Relaxed surfaces of Na3TeF (Pm-3m)

Miller indices refer to the conventional cell with roughly a = 4.7 Å. A slab's termination, or an adsorbate's site, needn't be the most stable one. Unless it was free, the lattice is the bulk crystal's, which may come from another functional.

A (110) slab (5 F, 15 Na and 5 Te atoms), relaxed in r2SCAN:
25
Lattice="4.6673 0 0 0 6.6006 0 0 0 31.3214" pbc="T T F"
Na 2.334 4.629 7.8
Te 0 3.332 9.043
F 2.334 6.464 9.088
Na 0 0.106 9.155
Na 2.334 1.719 10.546
Na 2.334 5.019 10.828
Te 0 0.049 12.369
Na 0 3.312 12.352
F 2.334 3.327 12.36
Na 2.334 1.671 13.986
Na 2.334 4.967 14.034
Na 0 0.047 15.661
F 2.334 0.032 15.661
Te 0 3.337 15.661
Na 2.334 1.671 17.335
Na 2.334 4.967 17.287
Te 0 0.049 18.953
Na 0 3.312 18.969
F 2.334 3.327 18.962
Na 2.334 5.019 20.494
Na 2.334 1.719 20.776
Na 0 0.106 22.166
F 2.334 6.464 22.234
Te 0 3.332 22.278
Na 2.334 4.629 23.522

A (211) slab (6 F, 18 Na and 6 Te atoms), relaxed in r2SCAN:
30
Lattice="6.6006 0 0 0 8.084 0 0 0 26.2525" pbc="T T F"
Na 1.147 0.144 7.601
Te 0.094 2.825 8.353
Na 3.543 2.524 8.49
F 0.089 6.707 8.59
Na 5.065 5.453 9.284
Na 1.578 5.362 9.448
F 3.384 4.063 10.181
Te 3.253 8.017 10.158
Na 6.448 0.044 10.278
Na 1.679 2.654 11.175
Na 5.035 2.77 11.251
Na 3.346 5.402 12.147
F 6.591 1.344 12.198
Te 0.007 5.403 12.269
Na 1.644 8.061 13.072
Na 4.944 0.023 13.18
Te 3.307 2.681 13.983
Na 0.045 2.682 14.106
F 3.291 6.74 14.055
Na 1.734 5.315 15.001
Na 4.98 5.43 15.078
Na 3.147 8.04 15.974
Te 6.553 0.068 16.094
F 0.083 4.021 16.072
Na 4.879 2.722 16.805
Na 1.764 2.631 16.968
F 3.39 1.377 17.663
Na 0.243 5.56 17.763
Te 3.394 5.259 17.9
Na 4.448 7.94 18.651

A (210) slab (12 F, 36 Na and 12 Te atoms), relaxed in r2SCAN:
60
Lattice="9.3346 0 0 0 10.4364 0 0 0 27.3437" pbc="T T F"
Te 9.33 10.433 7.55
Na 2.336 5.25 7.718
Na 9.059 3.024 8.186
Na 7.343 8.136 8.314
F 2.518 3.25 8.52
Na 2.055 8.432 8.51
Na 4.788 3.392 8.62
F 6.914 3.016 8.661
Te 4.649 6.523 9.284
Na 2.126 1.2 9.468
Te 0.066 6.164 9.5
Na 7.164 1.034 9.558
Na 7.11 4.244 10.463
Na 2.244 4.117 10.61
F 2.359 9.447 10.551
F 6.978 9.389 10.564
Na 9.326 9.448 10.574
Na 4.668 9.36 10.691
Te 4.647 2.04 11.49
Na 2.333 7.304 11.541
Na 7.014 7.317 11.54
Te 0 2.114 11.723
Na 2.308 0.021 12.639
F 2.347 5.223 12.624
Na 4.667 5.222 12.553
F 6.991 5.243 12.567
Na 0.001 5.235 12.651
Na 7.023 10.428 12.655
Na 6.987 3.133 13.615
Na 2.32 3.129 13.729
Te 0.002 8.349 13.656
Te 4.669 8.349 13.688
Na 4.668 1.027 14.693
F 7.014 1.039 14.72
Na 6.976 6.24 14.704
Na 2.356 6.271 14.689
Na 0 1.04 14.79
F 2.323 1.018 14.777
Te 4.668 4.148 15.621
Na 2.347 9.381 15.803
Na 7 9.394 15.803
Te 9.315 4.222 15.854
Na 6.911 2.145 16.733
Na 0.001 7.339 16.652
F 2.31 7.31 16.779
Na 4.659 7.25 16.77
F 7.026 7.251 16.793
Na 2.442 2.018 16.881
Te 4.733 0.098 17.844
Na 2.497 5.228 17.785
Na 6.794 5.062 17.876
Te 9.316 10.176 18.059
Na 0.121 2.87 18.724
F 2.247 3.246 18.683
F 7.185 3.012 18.823
Na 6.722 8.266 18.833
Na 2.675 8.562 19.029
Na 4.392 3.238 19.157
Na 7.003 1.011 19.625
Te 4.662 6.265 19.794

A (221) slab (14 F, 42 Na and 14 Te atoms), relaxed in r2SCAN with the first 24 atoms held:
70
Lattice="10.4364 0 0 -4.1746 12.5237 0 0 0 25.7104" pbc="T T F"
Na 7.305 2.435 11.299
Te 6.262 5.566 11.299
Na 5.218 8.697 11.299
Te 4.175 11.828 11.299
Na 5.218 0 12.077
F -1.044 3.131 12.077
Na 4.175 3.131 12.077
Na 3.131 6.262 12.077
F -3.131 9.393 12.077
Na 2.087 9.393 12.077
Te 2.087 0.696 12.855
Na 1.044 3.827 12.855
Te 0 6.958 12.855
Na -1.044 10.089 12.855
Na 9.393 1.392 13.633
F 3.131 4.522 13.633
Na 8.349 4.522 13.633
Na 7.305 7.653 13.633
F 1.044 10.784 13.633
Na 6.262 10.784 13.633
Te 6.262 2.087 14.411
Na 5.218 5.218 14.411
Te 4.175 8.349 14.411
Na 3.131 11.48 14.411
F 5.335 5.308 7.617
Na -0.058 4.609 7.731
Na -2.047 10.975 7.719
Na 7.276 6.055 7.966
Te 8.228 2.569 8.167
Te 6.069 9.174 8.178
Na 5.449 12.328 8.159
Na 5.294 3.616 8.88
F -1.034 6.359 8.905
Na 4.255 6.561 8.924
F 1.21 0.148 8.984
Na 6.309 0.398 9.128
Na 3.207 9.731 9.108
Te 0.192 10.471 9.629
Na 3.027 1.094 9.844
Te 2.127 4.191 9.752
Na 0.907 7.214 9.824
Na -2.147 7.998 10.311
Na 0.013 1.809 10.373
F 3.065 7.953 10.448
F 5.147 1.739 10.483
Na -1.181 4.839 10.565
Na -3.211 11.115 10.591
Na 2.232 5.999 15.137
Na 0.063 12.181 15.132
F 5.283 12.179 15.236
Na 3.081 2.803 15.343
F 7.377 5.964 15.257
Na 1.077 9.102 15.398
Na 1.134 0.34 15.858
Na -0.912 6.708 15.891
Te -2.129 9.702 15.941
Te -0.168 3.416 16.099
Na 8.289 1.002 16.6
Na 7.238 4.194 16.588
F 3.122 0.794 16.731
F 1.182 7.086 16.801
Na 6.139 7.359 16.818
Na 5.174 10.335 16.789
Te 4.371 4.764 17.523
Na 4.946 1.713 17.561
Te 2.192 11.36 17.552
Na 3.076 8.128 17.732
Na 1.445 5.14 17.984
Na -0.759 11.366 17.989
F 5.082 8.677 18.087

A (100) slab (6 F, 18 Na and 6 Te atoms), relaxed in r2SCAN:
30
Lattice="4.6673 0 0 0 9.3346 0 0 0 28.8219" pbc="T T F"
F 2.334 7.085 7.428
Na 0 6.658 7.612
Na 2.334 9.196 7.736
Te 0 0.094 9.582
Na 2.334 6.752 9.711
Na 2.334 2.606 9.766
Te 0 4.67 9.893
Na 2.334 0.033 11.995
Na 0 2.375 12.096
F 2.334 2.358 12.092
Na 0 7.029 12.057
F 2.334 7.048 12.066
Na 2.334 4.705 12.171
Te 0 0.031 14.328
Na 2.334 2.368 14.419
Na 2.334 7.035 14.402
Te 0 4.698 14.494
Na 2.334 0.038 16.651
Na 0 7.042 16.726
F 2.334 7.026 16.73
Na 0 2.362 16.764
F 2.334 2.38 16.756
Na 2.334 4.7 16.826
Te 0 0.003 18.929
Na 2.334 2.085 19.111
Na 2.334 7.273 19.056
Te 0 4.761 19.24
Na 2.334 4.529 21.086
Na 0 1.991 21.21
F 2.334 2.417 21.394

A (110) slab (7 F, 21 Na and 7 Te atoms), relaxed in r2SCAN with the first 7 atoms held:
35
Lattice="4.6673 0 0 0 6.6006 0 0 0 37.922" pbc="T T F"
Na 2.334 1.65 17.311
Na 2.334 4.95 17.311
Te 0 0 18.961
Na 0 3.3 18.961
F 2.334 3.3 18.961
Na 2.334 1.65 20.611
Na 2.334 4.95 20.611
Na 2.334 4.614 7.798
Te 0 3.316 9.041
F 2.334 6.448 9.088
Na 0 0.09 9.156
Na 2.334 1.7 10.545
Na 2.334 4.996 10.828
Te 0 0.024 12.369
Na 0 3.29 12.353
F 2.334 3.304 12.359
Na 2.334 1.644 13.982
Na 2.334 4.939 14.036
Na 0 0.01 15.663
F 2.334 0.005 15.66
Te 0 3.304 15.66
Na 0 0.01 22.259
F 2.334 0.005 22.262
Te 0 3.304 22.262
Na 2.334 1.644 23.94
Na 2.334 4.939 23.886
Te 0 0.024 25.553
Na 0 3.29 25.569
F 2.334 3.304 25.563
Na 2.334 4.996 27.094
Na 2.334 1.7 27.377
Na 0 0.09 28.766
F 2.334 6.448 28.833
Te 0 3.316 28.881
Na 2.334 4.614 30.124
